Relaxed structures from a DFT study of Si substituting for Co at the coincidence interface of B20 CoSi(001) with O-terminated α-quartz SiO2(0001)

They can include metastable forms and reference structures, such as a clean host or a free molecule. Learned potentials proposed many of the starting structures, and made any amorphous part.

A periodic cell (Co80O84Si117), relaxed in r2SCAN with the first 53 atoms held:
281
Lattice="8.7644 0 0 -4.3822 17.5288 0 0.4487 0.4788 22.386" pbc="T T T"
Si 4.961 2.106 0.055
Si 5.24 7.024 0.192
Co 1.742 8.999 0.379
Si 0.798 11.449 0.407
Si 0.875 2.585 0.453
Si -3.545 15.672 0.505
Si 0.904 15.664 0.513
Co 1.72 0.313 0.612
Co 6.08 4.742 0.554
Co 1.71 4.808 0.555
Si 0.775 6.864 0.585
Co 6.117 9.206 0.722
Co 1.696 13.531 0.729
Co 6.09 0.322 0.773
Co -2.66 13.545 0.801
Si -0.496 4.602 1.247
Si 8.269 0.207 1.279
Si -0.508 8.976 1.32
Si 3.877 13.313 1.329
Si 3.868 0.141 1.441
Co 3.057 2.437 1.383
Si 3.843 4.599 1.356
Co -1.408 6.84 1.446
Co 3.075 6.915 1.446
Si 3.875 9.056 1.356
Co -1.292 11.284 1.366
Si -0.504 13.457 1.439
Co 7.423 2.461 1.516
Co 2.893 11.208 1.535
Co -1.381 15.606 1.588
Co 3.031 15.618 1.562
Si 5.923 9.866 20.24
Si 1.779 1.91 20.289
Si 1.935 6.838 20.293
Si 1.665 12.05 20.29
Si -2.712 14.77 20.303
Si 1.408 17.558 20.334
Si 5.902 5.007 20.362
O 5.599 11.293 20.96
O 2.257 5.487 21.055
O 2.32 0.68 21.152
O 5.605 1.396 21.216
O 0.958 2.953 21.24
O -2.026 13.551 21.185
O 5.63 6.295 21.336
O 5.339 15.816 21.296
O 1.158 16.252 21.252
O 1.503 8 21.426
O 6.083 8.739 21.401
O 1.635 10.843 21.438
O 1.351 13.187 21.415
O 6.093 3.86 21.544
Si -2.283 12.115 22.076
Si 6.035 3.795 2.65
Co 0.839 1.565 2.685
Co 5.192 1.591 2.733
Si 1.704 3.798 2.678
Co 0.835 5.946 2.707
Co 5.184 5.959 2.682
Si 1.686 8.204 2.691
Si 6.038 8.179 2.727
Co 0.753 10.289 2.697
Co 5.193 10.342 2.792
Si -2.736 12.516 2.778
Si 1.658 12.567 2.794
Co 0.802 14.727 2.844
Co 5.151 14.712 2.786
Si -2.721 16.943 2.788
Si 1.686 16.942 2.815
Si -1.333 5.957 3.521
Si 3.065 5.984 3.533
Si -1.359 10.36 3.544
Si 3.054 1.583 3.555
Si 7.439 1.586 3.563
Co -0.411 3.727 3.594
Co 3.936 3.717 3.595
Co -0.449 8.107 3.614
Co 3.934 8.127 3.634
Si 3.038 10.36 3.587
Si -1.354 14.737 3.649
Si 3.038 14.736 3.637
Co -0.464 12.485 3.674
Co 3.91 12.486 3.687
Co -0.452 16.878 3.704
Co 3.942 16.887 3.679
Co 1.743 4.638 4.846
Si 0.862 2.375 4.928
Si 5.261 2.399 4.935
Co 6.124 4.633 4.851
Si 0.874 6.786 4.916
Si 5.257 6.781 4.905
Co 1.723 9.035 4.89
Co 6.099 9.028 4.899
Co -2.669 13.415 4.95
Co 1.736 0.274 4.951
Co 6.139 0.269 4.952
Si 0.849 11.168 4.968
Si 5.237 11.179 4.99
Co 1.726 13.405 4.971
Si -3.541 15.567 5.023
Si 0.862 15.57 5.034
Si -0.507 4.614 5.711
Si 3.887 4.594 5.711
Si -0.53 8.988 5.745
Si 8.246 0.211 5.832
Co 3.047 2.412 5.81
Co 7.392 2.461 5.81
Co -1.366 6.833 5.762
Co 2.999 6.842 5.787
Si 3.859 8.988 5.767
Co -1.39 11.227 5.846
Si -0.523 13.369 5.812
Si 3.861 13.366 5.827
Si 3.861 0.213 5.851
Co 2.962 11.233 5.853
Co -1.404 15.638 5.869
Co 2.993 15.629 5.889
Si 1.688 3.692 6.947
Co 5.194 5.928 7.027
Co 0.745 1.529 7.122
Co 5.206 1.531 7.083
Co 0.865 5.875 7.093
Si 6.059 8.161 7.096
Co 0.805 10.246 7.075
Co 5.16 10.3 7.109
Co 0.805 14.686 7.129
Si 6.068 3.742 7.152
Si 1.689 8.127 7.16
Si -2.737 12.552 7.205
Co 5.142 14.732 7.172
Si -2.716 16.942 7.258
Si 1.686 16.938 7.306
Si 1.633 12.486 7.351
Co -0.391 3.783 7.928
Co 3.918 3.783 7.921
Si -1.293 6.02 7.903
Si 3.09 5.985 7.907
Si 2.992 10.301 7.928
Si 2.925 14.64 7.946
Si -1.381 14.675 7.886
Si 7.364 1.551 7.976
Co -0.444 8.089 7.963
Co 3.895 8.108 8.033
Si -1.255 10.417 8.024
Co 3.891 12.491 8.019
Co -0.55 12.581 8.04
Co -0.417 16.839 8.132
Si 3.245 1.647 8.164
Co 3.874 16.927 8.2
Si 1.396 4.63 9.088
Co 6.13 4.8 9.146
Co 1.81 0.431 9.247
Co 6.129 9.069 9.172
Si 5.275 6.857 9.325
Co 1.77 8.947 9.406
Si 5.221 11.12 9.441
Co -2.755 13.381 9.356
Co 1.623 15.829 9.448
Co 0.657 11.096 9.456
Co 5.783 0.638 9.58
Si 0.455 2.206 9.575
Si 0.744 6.959 9.646
Co 1.863 13.266 9.633
Si -2.762 15.733 9.723
Co 7.038 2.784 9.779
Co 3.928 14.935 9.825
Si 4.05 4.737 9.928
Co -0.572 14.87 9.917
Si -0.538 9.158 10.034
Co 2.909 11.081 9.978
Co 2.535 3.01 10.056
Co 2.908 6.646 10.121
Co -1.375 7.023 10.194
Si 4.009 9.038 10.171
Si -0.701 4.787 10.304
Si -0.865 12.573 10.383
Si 3.236 17.102 10.418
Si -0.654 17.306 10.389
Si 4.066 12.88 10.626
Si 1.649 14.633 11.323
Si 5.721 2.002 11.356
Si 2.018 4.871 11.41
Si 1.603 10.024 11.43
O 4.114 8.178 11.628
O 4.3 2.662 11.94
O 0.246 4.882 11.879
O 3.881 17.545 11.863
O -1.202 12.173 11.964
O 0.157 14.887 12.049
O -0.978 17.173 12.034
O 7.134 6.698 12.051
O 0.119 9.956 12.199
O 4.309 12.726 12.252
O 2.538 14.649 12.7
O 6.571 1.802 12.762
O 2.47 9.752 12.807
O 2.629 4.526 12.889
Si -0.604 5.926 12.966
Si 7.914 0.963 13.142
Si 3.64 8.68 13.11
Si -0.545 11.181 13.062
Si -0.424 16.044 13.066
Si 3.737 3.402 13.294
Si 3.676 13.709 13.364
O 0.394 1.916 13.566
O 0.548 6.824 13.64
O 4.853 9.393 13.857
O 0.572 12.021 13.871
O 4.81 14.668 13.948
O 4.919 4.181 14.038
O 3.067 7.469 14.014
O -1.457 15.3 14.047
O 0.696 16.77 13.954
O 7.481 4.956 14.061
O -1.544 10.458 14.075
O 2.979 2.304 14.196
O 3.177 17.556 14.407
O 3.031 12.808 14.528
Si 1.486 2.034 14.775
Si 1.678 7.081 14.764
Si 6.059 9.683 14.87
Si -2.669 14.665 14.906
Si 6.203 4.527 14.951
Si 1.633 12.234 15.076
Si 1.796 17.075 15.092
O 1.507 0.62 15.527
O 6.559 8.289 15.524
O -2.381 13.166 15.467
O 1.885 5.762 15.65
O 1.196 8.299 15.708
O 1.127 3.231 15.8
O 6.584 3.196 15.77
O 1.965 10.827 15.77
O 5.829 5.756 15.934
O 2.117 15.709 15.878
O 5.568 10.681 16.037
O 5.634 0.719 16.068
O 1.032 13.295 16.145
O -2.993 15.577 16.182
Si 1.454 4.567 16.649
Si 6.109 7.187 16.631
Si 1.472 9.576 16.648
Si 5.902 12.142 16.638
Si -3.02 17.09 16.727
Si 6.006 2.109 16.821
Si 1.471 14.657 16.916
O 4.735 7.676 17.331
O 4.535 12.636 17.336
O 0.091 9.991 17.377
O 4.689 2.706 17.523
O 0.11 4.95 17.464
O 4.341 17.262 17.509
O 0.153 15.323 17.553
O 2.695 4.391 17.662
O 7.286 7.038 17.732
O 2.627 9.252 17.719
O -1.662 11.983 17.722
O -1.718 17.267 17.659
O 7.17 1.859 17.903
O 2.592 14.319 18.031
Si 3.827 8.443 18.421
Si -0.632 10.962 18.439
Si 3.78 3.579 18.534
Si -0.529 5.987 18.529
Si -0.673 16.362 18.485
Si 8.162 0.793 18.603
Si 3.779 13.361 18.561
O 0.701 1.548 19.136
O 0.351 17.435 19.125
O 4.739 9.511 19.226
O 0.472 11.842 19.232
O 4.742 4.63 19.331
O 0.655 6.778 19.278
O 4.898 14.196 19.347
O 3.21 7.39 19.461
O -1.432 10.008 19.472
O 3.064 12.253 19.521
O -1.497 15.435 19.508
O 3.049 2.629 19.582
O 7.299 5.187 19.587
O 2.92 17.561 19.743

A periodic cell (Co80O84Si117, net moment 16.5 μB), relaxed in r2SCAN with the first 53 atoms held:
281
Lattice="8.7644 0 0 -4.3822 17.5288 0 0.4487 0.4788 22.386" pbc="T T T"
Si 4.961 2.106 0.055
Si 5.24 7.024 0.192
Co 1.742 8.999 0.379
Si 0.798 11.449 0.407
Si 0.875 2.585 0.453
Si -3.545 15.672 0.505
Si 0.904 15.664 0.513
Co 1.72 0.313 0.612
Co 6.08 4.742 0.554
Co 1.71 4.808 0.555
Si 0.775 6.864 0.585
Co 6.117 9.206 0.722
Co 1.696 13.531 0.729
Co 6.09 0.322 0.773
Co -2.66 13.545 0.801
Si -0.496 4.602 1.247
Si 8.269 0.207 1.279
Si -0.508 8.976 1.32
Si 3.877 13.313 1.329
Si 3.868 0.141 1.441
Co 3.057 2.437 1.383
Si 3.843 4.599 1.356
Co -1.408 6.84 1.446
Co 3.075 6.915 1.446
Si 3.875 9.056 1.356
Co -1.292 11.284 1.366
Si -0.504 13.457 1.439
Co 7.423 2.461 1.516
Co 2.893 11.208 1.535
Co -1.381 15.606 1.588
Co 3.031 15.618 1.562
Si 5.923 9.866 20.24
Si 1.779 1.91 20.289
Si 1.935 6.838 20.293
Si 1.665 12.05 20.29
Si -2.712 14.77 20.303
Si 1.408 17.558 20.334
Si 5.902 5.007 20.362
O 5.599 11.293 20.96
O 2.257 5.487 21.055
O 2.32 0.68 21.152
O 5.605 1.396 21.216
O 0.958 2.953 21.24
O -2.026 13.551 21.185
O 5.63 6.295 21.336
O 5.339 15.816 21.296
O 1.158 16.252 21.252
O 1.503 8 21.426
O 6.083 8.739 21.401
O 1.635 10.843 21.438
O 1.351 13.187 21.415
O 6.093 3.86 21.544
Si -2.283 12.115 22.076
Co 0.815 1.568 2.695
Co 5.18 1.575 2.746
Si 1.7 3.799 2.692
Si 6.032 3.771 2.683
Co 0.803 5.924 2.733
Co 5.167 5.912 2.717
Si 6.025 8.146 2.747
Si 1.682 8.173 2.712
Co 0.771 10.279 2.663
Co 5.169 10.33 2.793
Si -2.736 12.508 2.775
Si 1.651 12.556 2.795
Co 5.148 14.694 2.803
Si -2.723 16.946 2.781
Si 1.689 16.934 2.809
Co 0.787 14.712 2.851
Si -1.344 5.961 3.536
Si -1.369 10.342 3.531
Si 3.037 1.591 3.559
Si 7.434 1.58 3.569
Co -0.425 3.712 3.643
Co 3.929 3.715 3.621
Si 3.039 5.973 3.555
Co -0.454 8.105 3.627
Co 3.927 8.104 3.644
Si 3.023 10.339 3.593
Si -1.362 14.73 3.648
Si 3.035 14.737 3.631
Co -0.456 12.462 3.676
Co 3.909 12.485 3.699
Co -0.434 16.874 3.715
Co 3.942 16.884 3.681
Co 1.727 0.28 4.925
Co 6.121 0.286 4.945
Co 1.731 4.64 4.883
Co 6.121 4.628 4.854
Si 0.85 6.78 4.949
Si 5.227 6.764 4.947
Co 1.698 9.031 4.898
Co 6.087 9.019 4.904
Co -2.675 13.407 4.947
Si 0.872 2.402 4.968
Si 5.23 2.406 4.952
Si 0.833 11.151 4.985
Si 5.227 11.166 4.988
Co 1.719 13.395 4.952
Si -3.546 15.558 5.027
Si 0.846 15.563 5.057
Si 8.248 0.204 5.835
Co 3.009 2.435 5.839
Co 7.358 2.466 5.802
Si -0.512 4.609 5.754
Si 3.858 4.585 5.761
Co -1.398 6.824 5.787
Co 2.979 6.836 5.82
Si -0.538 8.982 5.759
Si 3.835 8.965 5.775
Co -1.406 11.224 5.843
Si -0.529 13.354 5.827
Si 3.86 13.372 5.833
Si 3.835 0.204 5.853
Co 2.959 11.24 5.862
Co -1.415 15.608 5.866
Co 2.981 15.619 5.873
Co 0.767 1.536 7.104
Co 5.22 1.512 7.071
Si 1.679 3.739 7.142
Co 0.812 5.913 7.098
Co 5.17 5.893 7.077
Si 6.024 8.125 7.128
Co 0.794 10.286 7.124
Co 5.122 10.277 7.105
Si 6.076 3.732 7.201
Si 1.663 8.146 7.168
Si -2.746 12.53 7.209
Co 0.785 14.669 7.153
Co 5.136 14.699 7.179
Si -2.721 16.929 7.24
Si 1.66 12.563 7.275
Si 1.678 16.939 7.32
Si 3.018 5.954 7.95
Si 7.432 5.971 7.939
Si -1.359 14.661 7.914
Si 7.398 1.528 7.979
Si 3.161 1.581 8.042
Co 3.926 3.72 7.963
Co -0.438 3.78 7.952
Co -0.496 8.085 7.953
Si -1.349 10.343 7.954
Si 3.003 10.301 7.97
Co 3.893 12.454 8.025
Si 2.935 14.702 7.969
Co 3.874 8.097 8.086
Co -0.531 12.46 8.149
Co -0.473 16.868 8.131
Co 3.899 16.92 8.122
Co 6.135 4.703 9.248
Co 6.123 9.072 9.214
Co 1.706 0.451 9.25
Co 1.691 4.635 9.291
Si 5.273 6.805 9.344
Si 0.909 11.226 9.33
Co -2.783 13.431 9.336
Co 1.641 9.014 9.404
Si 0.682 2.436 9.529
Si 0.794 6.814 9.458
Si 5.237 11.149 9.498
Co 1.714 16.026 9.464
Co 5.397 0.893 9.615
Co 1.901 13.377 9.599
Si -2.659 15.786 9.729
Co 7.132 2.669 9.848
Si 4.004 4.719 9.932
Co 4.005 15.068 9.864
Co -0.52 14.998 9.975
Co -1.373 6.912 10.147
Si -0.551 8.947 10.071
Co 2.98 11.061 10.093
Co 3.033 2.483 10.208
Si -0.517 4.703 10.198
Co 2.944 6.702 10.233
Si 3.998 9.043 10.186
Si 3.166 17.655 10.202
Si -1.013 12.804 10.413
Si -0.83 17.471 10.507
Si 4.031 12.928 10.644
Si 1.614 14.788 11.303
Si 5.678 2.142 11.422
Si 1.88 5.12 11.436
O 4.008 8.021 11.588
Si 1.796 10.02 11.561
O 3.78 17.702 11.753
O 0.2 4.931 11.916
O -1.179 12.234 11.937
O 4.245 2.801 11.995
O 7.076 6.735 12.03
O 0.135 14.953 12.089
O -1.119 17.201 12.146
O 0.259 10.156 12.153
O 4.37 12.919 12.265
O 2.569 14.808 12.64
O 6.479 1.868 12.838
O 2.53 4.559 12.821
Si -0.686 5.965 12.961
O 2.465 9.533 12.971
Si -0.537 11.243 13.049
Si 7.847 1.007 13.112
Si 3.659 8.464 13.138
Si -0.494 16.069 13.121
Si 3.641 3.512 13.349
Si 3.638 13.834 13.369
O 0.332 1.937 13.586
O 0.483 6.847 13.657
O 4.921 9.163 13.809
O -1.567 10.406 13.942
O 7.391 4.988 14.045
O 3.083 7.256 14.036
O 0.45 12.112 13.967
O 0.615 16.79 14.021
O 4.802 4.289 14.115
O 4.719 14.764 14.086
O -1.505 15.264 14.072
O 2.899 2.386 14.217
O 3.134 17.534 14.333
O 2.934 12.868 14.447
Si 1.425 2.015 14.793
Si 1.644 7.018 14.771
Si 6.086 9.63 14.81
Si 6.143 4.57 14.975
Si -2.708 14.67 14.962
Si 1.592 12.276 15.098
Si 1.783 17.081 15.09
O 1.513 0.563 15.474
O -2.428 13.149 15.452
O 1.77 5.676 15.634
O 6.641 8.304 15.559
O 1.269 8.279 15.708
O 1.947 10.845 15.736
O 6.534 3.22 15.755
O 1.055 3.142 15.892
O 5.538 10.667 15.92
O 2.123 15.715 15.873
O 5.826 5.788 15.983
O 5.665 0.726 16.086
O 1.046 13.306 16.217
O -2.945 15.554 16.277
Si 1.493 9.584 16.628
Si 5.875 12.097 16.601
Si 1.398 4.51 16.685
Si 6.133 7.219 16.661
Si -3.01 17.096 16.735
Si 6 2.128 16.826
Si 1.489 14.688 16.944
O 4.754 7.73 17.329
O 4.518 12.587 17.33
O 0.109 9.971 17.367
O 4.673 2.704 17.526
O 0.068 4.911 17.505
O 4.337 17.302 17.483
O 0.173 15.362 17.573
O 2.675 4.383 17.662
O 2.648 9.297 17.708
O -1.678 11.919 17.67
O -1.716 17.316 17.67
O 7.29 7.048 17.775
O 7.174 1.903 17.904
O 2.628 14.35 18.04
Si 3.825 8.468 18.422
Si -0.626 10.944 18.424
Si 3.773 3.585 18.538
Si -0.68 16.39 18.492
Si 8.155 0.818 18.593
Si -0.531 5.982 18.555
Si 3.789 13.351 18.554
O 0.698 1.556 19.138
O 0.336 17.46 19.141
O 4.726 9.533 19.238
O 0.468 11.839 19.222
O 4.75 4.639 19.315
O 0.669 6.772 19.266
O 4.92 14.172 19.335
O 3.201 7.404 19.446
O -1.434 10.004 19.465
O 3.06 12.258 19.519
O -1.509 15.451 19.5
O 3.048 2.641 19.593
O 7.312 5.189 19.624
O 2.912 17.567 19.719

A periodic cell (Co80O84Si117, net moment 19 μB), relaxed in r2SCAN with the first 53 atoms held:
281
Lattice="8.7644 0 0 -4.3822 17.5288 0 0.4487 0.4788 22.386" pbc="T T T"
Si 4.961 2.106 0.055
Si 5.24 7.024 0.192
Co 1.742 8.999 0.379
Si 0.798 11.449 0.407
Si 0.875 2.585 0.453
Si -3.545 15.672 0.505
Si 0.904 15.664 0.513
Co 1.72 0.313 0.612
Co 6.08 4.742 0.554
Co 1.71 4.808 0.555
Si 0.775 6.864 0.585
Co 6.117 9.206 0.722
Co 1.696 13.531 0.729
Co 6.09 0.322 0.773
Co -2.66 13.545 0.801
Si -0.496 4.602 1.247
Si 8.269 0.207 1.279
Si -0.508 8.976 1.32
Si 3.877 13.313 1.329
Si 3.868 0.141 1.441
Co 3.057 2.437 1.383
Si 3.843 4.599 1.356
Co -1.408 6.84 1.446
Co 3.075 6.915 1.446
Si 3.875 9.056 1.356
Co -1.292 11.284 1.366
Si -0.504 13.457 1.439
Co 7.423 2.461 1.516
Co 2.893 11.208 1.535
Co -1.381 15.606 1.588
Co 3.031 15.618 1.562
Si 5.923 9.866 20.24
Si 1.779 1.91 20.289
Si 1.935 6.838 20.293
Si 1.665 12.05 20.29
Si -2.712 14.77 20.303
Si 1.408 17.558 20.334
Si 5.902 5.007 20.362
O 5.599 11.293 20.96
O 2.257 5.487 21.055
O 2.32 0.68 21.152
O 5.605 1.396 21.216
O 0.958 2.953 21.24
O -2.026 13.551 21.185
O 5.63 6.295 21.336
O 5.339 15.816 21.296
O 1.158 16.252 21.252
O 1.503 8 21.426
O 6.083 8.739 21.401
O 1.635 10.843 21.438
O 1.351 13.187 21.415
O 6.093 3.86 21.544
Si -2.283 12.115 22.076
Co 0.816 1.569 2.695
Co 5.175 1.576 2.746
Si 1.698 3.801 2.687
Si 6.028 3.771 2.677
Co 0.801 5.93 2.726
Co 5.168 5.919 2.712
Si 1.683 8.177 2.703
Si 6.023 8.154 2.744
Co 0.764 10.281 2.67
Co 5.172 10.337 2.792
Si -2.739 12.517 2.779
Si 1.651 12.561 2.802
Co 5.144 14.703 2.803
Si -2.727 16.947 2.784
Si 1.683 16.932 2.81
Co 0.784 14.712 2.859
Si -1.345 5.964 3.531
Si 3.038 5.976 3.547
Si -1.374 10.357 3.54
Si 3.03 1.591 3.561
Si 7.434 1.578 3.562
Co -0.429 3.713 3.635
Co 3.926 3.718 3.613
Co -0.444 8.115 3.631
Co 3.922 8.109 3.641
Si 3.03 10.346 3.585
Si 3.029 14.738 3.638
Co -0.462 12.477 3.686
Co 3.902 12.484 3.704
Si -1.368 14.739 3.656
Co -0.439 16.877 3.719
Co 3.932 16.884 3.684
Co 6.12 4.627 4.848
Co 1.71 0.277 4.944
Co 6.11 0.3 4.941
Si 5.221 2.417 4.946
Co 1.728 4.646 4.87
Si 0.851 6.782 4.943
Si 5.23 6.772 4.939
Co 6.081 9.027 4.901
Co 1.705 9.055 4.886
Co -2.68 13.418 4.949
Si 0.868 2.407 4.959
Si 0.816 11.166 4.987
Si 5.236 11.176 4.996
Co 1.703 13.402 4.971
Si -3.55 15.565 5.022
Si 0.829 15.553 5.08
Si -0.513 4.625 5.735
Si 3.859 4.597 5.746
Si 3.824 0.227 5.847
Si 8.231 0.203 5.836
Co 2.997 2.447 5.832
Co 7.355 2.478 5.808
Co -1.4 6.83 5.773
Co 2.986 6.836 5.8
Si -0.56 8.99 5.761
Si 3.845 8.966 5.78
Si 3.856 13.372 5.821
Co -1.403 11.239 5.869
Co 2.931 11.235 5.862
Si -0.533 13.394 5.851
Co -1.403 15.641 5.89
Co 2.958 15.624 5.895
Co 5.167 1.544 7.061
Co 0.728 1.551 7.105
Si 1.681 3.769 7.11
Co 0.815 5.92 7.082
Co 5.177 5.903 7.07
Si 6.034 8.143 7.114
Co 0.796 10.232 7.086
Co 5.121 10.292 7.113
Si 6.057 3.751 7.196
Si 1.673 8.12 7.158
Si -2.753 12.558 7.217
Co 5.139 14.74 7.164
Si -2.758 16.948 7.245
Si 1.658 16.996 7.24
Si 1.605 12.479 7.335
Co 0.812 14.727 7.288
Co -0.433 3.785 7.919
Si 3.028 5.963 7.938
Si 7.444 6 7.934
Si 3.012 14.598 7.939
Si -1.452 14.722 7.937
Si 7.347 1.602 7.962
Co 3.913 3.752 7.951
Co -0.476 8.105 7.953
Si 2.97 10.286 7.96
Si -1.284 10.407 8.033
Co 3.866 12.454 7.997
Si 3.133 1.642 8.065
Co 3.882 8.078 8.056
Co -0.557 12.598 8.066
Co -0.448 16.856 8.252
Co 3.811 16.929 8.265
Co 6.167 4.718 9.231
Co 6.1 9.06 9.182
Co 1.699 0.425 9.251
Co 1.696 4.66 9.264
Si 5.296 6.818 9.344
Si 0.804 6.812 9.448
Co 1.713 8.927 9.379
Co -2.838 13.431 9.384
Co 5.867 0.597 9.545
Si 0.77 2.505 9.479
Co 0.59 11.095 9.519
Si 5.184 11.125 9.464
Si 1.535 15.926 9.452
Co 1.796 13.267 9.57
Si -3.116 15.76 9.552
Co -0.292 14.493 9.816
Co 7.245 2.687 9.884
Si 4.041 4.729 9.93
Si -0.554 9.093 10.036
Co 2.914 11.058 10.017
Co 3.553 14.994 10.006
Co -1.34 6.982 10.148
Co 2.997 2.574 10.232
Si -0.497 4.747 10.198
Co 2.967 6.702 10.228
Si 3.991 9.038 10.163
Si 8.241 0.58 10.252
Si 3.657 0.256 10.406
Si -1.123 12.391 10.424
Si 4.01 12.892 10.646
Si 5.782 2.03 11.362
Si 1.931 5.104 11.419
Si 1.725 14.45 11.427
Si 1.637 10.007 11.47
O 4.025 8.056 11.584
O 4.315 2.694 11.928
O 0.247 4.949 11.908
O 0.211 14.944 11.928
O -1.007 17.165 11.941
O 3.998 17.691 11.85
O 7.132 6.77 12.027
O -1.303 12.096 12.048
O 0.174 9.964 12.267
O 4.315 12.702 12.267
O 6.524 1.778 12.819
O 2.595 4.489 12.775
O 2.51 9.685 12.838
O 2.433 14.447 12.889
Si -0.646 5.976 12.956
Si -0.433 16.049 12.969
Si 3.657 8.587 13.101
Si -0.529 11.156 13.118
Si 7.913 0.99 13.169
Si 3.711 3.434 13.281
Si 3.694 13.595 13.452
O 0.335 1.987 13.655
O 0.522 6.843 13.661
O 4.933 9.275 13.774
O 0.583 12.057 13.876
O -1.472 15.251 13.915
O 0.66 16.762 13.903
O 4.867 4.228 14.037
O 7.424 4.996 14.037
O 3.074 7.404 14.037
O 4.783 14.627 13.991
O 2.948 2.336 14.172
O -1.483 10.408 14.157
O 3.171 17.495 14.362
O 3.109 12.652 14.612
Si 1.48 2.03 14.808
Si 1.672 7.031 14.777
Si 6.171 4.541 14.944
Si 6.064 9.636 14.86
Si -2.635 14.637 14.864
Si 1.77 17.057 15.04
Si 1.643 12.186 15.1
O -2.358 13.136 15.435
O 1.536 0.579 15.485
O 1.87 5.667 15.597
O 6.558 8.264 15.558
O 6.556 3.191 15.73
O 1.217 8.203 15.784
O 1.882 10.75 15.759
O 2.076 15.699 15.845
O 1.149 3.158 15.908
O 5.619 0.715 16.008
O 5.806 5.738 15.964
O 5.502 10.664 15.974
O -2.9 15.559 16.148
O 1.067 13.266 16.161
Si 5.899 12.106 16.598
Si 1.461 4.54 16.678
Si 6.096 7.167 16.658
Si 1.454 9.515 16.682
Si -2.98 17.066 16.704
Si 6.003 2.091 16.784
Si 1.481 14.646 16.912
O 4.72 7.665 17.342
O 4.559 12.623 17.333
O 0.082 9.913 17.424
O 4.7 2.687 17.521
O 0.116 4.945 17.476
O 4.385 17.233 17.498
O 0.169 15.297 17.573
O -1.686 17.266 17.64
O 2.719 4.413 17.674
O 2.633 9.264 17.743
O -1.655 11.918 17.668
O 7.192 1.819 17.833
O 7.268 7.017 17.76
O 2.629 14.333 18.004
Si 3.828 8.444 18.434
Si -0.625 10.94 18.442
Si 3.795 3.57 18.531
Si -0.525 5.979 18.544
Si 3.794 13.356 18.549
Si -0.661 16.353 18.483
Si 8.176 0.772 18.577
O 0.697 1.542 19.137
O 0.352 17.432 19.126
O 4.748 9.52 19.218
O 0.477 11.843 19.215
O 4.761 4.623 19.317
O 0.667 6.78 19.264
O 4.906 14.19 19.344
O 3.219 7.396 19.479
O -1.424 10.018 19.499
O 3.061 12.263 19.513
O -1.502 15.441 19.503
O 3.047 2.628 19.574
O 7.317 5.18 19.614
O 2.914 17.561 19.718
